Relaxed surfaces of Pd3Se2 (R32)

Miller indices refer to the conventional cell with roughly a = 6.5 Å, c = 7.9 Å. A slab's termination, or an adsorbate's site, needn't be the most stable one. Unless it was free, the lattice is the bulk crystal's, which may come from another functional.

A (01-12) slab (9 Pd and 6 Se atoms), relaxed in RPBE:
15
Lattice="4.6441 0 0 0 6.5737 0 0 0 24.107" pbc="T T F"
Se 3.582 0.08 7.201
Pd 1.266 6.051 7.916
Pd 4.474 1.634 8.918
Pd 3.524 5.655 9.569
Se 3.415 3.248 10.413
Se 1.185 6.463 10.415
Pd 1.139 2.371 11.246
Pd 4.619 4.87 12.054
Pd 3.454 2.371 12.861
Se 1.178 3.248 13.694
Se 3.408 6.463 13.692
Pd 1.069 5.655 14.538
Pd 0.119 1.634 15.189
Pd 3.328 6.051 16.191
Se 1.012 0.08 16.906

A (01-12) slab with H added as an adsorbate (1 H, 18 Pd and 12 Se atoms), relaxed in RPBE with the first 18 atoms held:
31
Lattice="4.6441 6.5737 0 -4.6441 6.5737 0 0 0 24.107" pbc="T T F"
Se -1.063 6.654 5.951
Se 3.582 6.654 5.951
Pd -3.378 6.051 6.666
Pd 1.266 6.051 6.666
Pd -0.17 1.634 7.668
Pd -0.17 8.208 7.668
Pd -1.12 5.655 8.319
Pd 3.524 5.655 8.319
Se -1.229 3.248 9.163
Se -3.459 6.463 9.165
Se 1.185 6.463 9.165
Se -1.229 9.822 9.163
Pd 1.139 2.371 9.996
Pd 1.139 8.945 9.996
Pd -0.025 4.87 10.804
Pd -0.025 11.444 10.804
Pd -1.19 2.371 11.611
Pd -1.19 8.945 11.611
Se 1.175 3.234 12.443
Se 3.412 6.479 12.441
Se -1.221 6.463 12.451
Se 1.16 9.8 12.451
Pd -3.571 5.621 13.279
Pd 1.119 5.624 13.301
Pd 0.127 1.593 13.918
Pd 0.101 8.145 13.933
Pd -1.284 5.9 14.9
Pd 3.363 5.974 15.134
Se -3.587 6.624 15.637
Se 1.011 6.612 15.671
H 3.348 5.488 16.621

A (01-12) slab with H added as an adsorbate (1 H, 18 Pd and 12 Se atoms), relaxed in RPBE with the first 18 atoms held:
31
Lattice="4.6441 6.5737 0 -4.6441 6.5737 0 0 0 24.107" pbc="T T F"
Se -1.063 6.654 5.951
Se 3.582 6.654 5.951
Pd -3.378 6.051 6.666
Pd 1.266 6.051 6.666
Pd -0.17 1.634 7.668
Pd -0.17 8.208 7.668
Pd -1.12 5.655 8.319
Pd 3.524 5.655 8.319
Se -1.229 3.248 9.163
Se -3.459 6.463 9.165
Se 1.185 6.463 9.165
Se -1.229 9.822 9.163
Pd 1.139 2.371 9.996
Pd 1.139 8.945 9.996
Pd -0.025 4.87 10.804
Pd -0.025 11.444 10.804
Pd -1.19 2.371 11.611
Pd -1.19 8.945 11.611
Se 1.174 3.259 12.443
Se -1.246 6.455 12.429
Se 3.408 6.479 12.427
Se 1.196 9.857 12.434
Pd -3.578 5.687 13.281
Pd 1.059 5.712 13.259
Pd 0.11 1.646 13.943
Pd 0.114 8.293 13.967
Pd 3.331 6.018 14.916
Pd -1.344 6.089 14.921
H 1.056 8.124 15.466
Se -3.658 6.661 15.671
Se 1 6.514 15.768

A (01-12) slab with H added as an adsorbate (1 H, 18 Pd and 12 Se atoms), relaxed in RPBE with the first 18 atoms held:
31
Lattice="4.6441 6.5737 0 -4.6441 6.5737 0 0 0 24.107" pbc="T T F"
Se -1.063 6.654 5.951
Se 3.582 6.654 5.951
Pd -3.378 6.051 6.666
Pd 1.266 6.051 6.666
Pd -0.17 1.634 7.668
Pd -0.17 8.208 7.668
Pd -1.12 5.655 8.319
Pd 3.524 5.655 8.319
Se -1.229 3.248 9.163
Se -3.459 6.463 9.165
Se 1.185 6.463 9.165
Se -1.229 9.822 9.163
Pd 1.139 2.371 9.996
Pd 1.139 8.945 9.996
Pd -0.025 4.87 10.804
Pd -0.025 11.444 10.804
Pd -1.19 2.371 11.611
Pd -1.19 8.945 11.611
Se 1.194 3.311 12.428
Se -1.257 6.48 12.426
Se 3.402 6.477 12.397
Se 1.178 9.83 12.441
Pd -3.608 5.671 13.285
Pd 1.045 5.745 13.256
Pd 0.089 8.263 13.957
Pd 0.275 1.76 14.093
Pd -1.333 6.081 14.919
Pd 3.284 6.11 14.885
H 0.927 2.688 15.151
Se -3.674 6.576 15.673
Se 0.987 6.698 15.656

A (01-12) slab with OH added as an adsorbate (1 H, 1 O, 18 Pd and 12 Se atoms), relaxed in RPBE with the first 18 atoms held:
32
Lattice="4.6441 6.5737 0 -4.6441 6.5737 0 0 0 24.107" pbc="T T F"
Se -1.063 6.654 5.951
Se 3.582 6.654 5.951
Pd -3.378 6.051 6.666
Pd 1.266 6.051 6.666
Pd -0.17 1.634 7.668
Pd -0.17 8.208 7.668
Pd -1.12 5.655 8.319
Pd 3.524 5.655 8.319
Se -1.229 3.248 9.163
Se -3.459 6.463 9.165
Se 1.185 6.463 9.165
Se -1.229 9.822 9.163
Pd 1.139 2.371 9.996
Pd 1.139 8.945 9.996
Pd -0.025 4.87 10.804
Pd -0.025 11.444 10.804
Pd -1.19 2.371 11.611
Pd -1.19 8.945 11.611
Se -1.153 6.501 12.424
Se 3.395 6.47 12.418
Se 1.173 9.787 12.425
Se 1.13 3.212 12.486
Pd -3.415 5.621 13.196
Pd 1.064 5.685 13.297
Pd 0.043 1.478 13.928
Pd 0.058 8.264 14.083
Pd 3.547 5.571 14.771
Pd -1.262 5.985 14.96
O -0.813 10.014 15.197
Se 1.09 6.528 15.625
Se -3.575 6.584 15.604
H -1.585 9.658 15.671

A (01-12) slab (18 Pd and 12 Se atoms), relaxed in RPBE with the first 18 atoms held:
30
Lattice="4.6441 6.5737 0 -4.6441 6.5737 0 0 0 24.107" pbc="T T F"
Se -1.063 6.654 5.951
Se 3.582 6.654 5.951
Pd -3.378 6.051 6.666
Pd 1.266 6.051 6.666
Pd -0.17 1.634 7.668
Pd -0.17 8.208 7.668
Pd -1.12 5.655 8.319
Pd 3.524 5.655 8.319
Se -1.229 3.248 9.163
Se -3.459 6.463 9.165
Se 1.185 6.463 9.165
Se -1.229 9.822 9.163
Pd 1.139 2.371 9.996
Pd 1.139 8.945 9.996
Pd -0.025 4.87 10.804
Pd -0.025 11.444 10.804
Pd -1.19 2.371 11.611
Pd -1.19 8.945 11.611
Se 1.18 3.252 12.444
Se -1.234 6.466 12.443
Se 3.41 6.467 12.444
Se 1.179 9.827 12.443
Pd -3.577 5.661 13.29
Pd 1.07 5.657 13.291
Pd 0.12 1.645 13.943
Pd 0.121 8.213 13.938
Pd -1.317 6.055 14.94
Pd 3.327 6.062 14.945
Se -3.633 6.66 15.658
Se 1.009 6.659 15.657
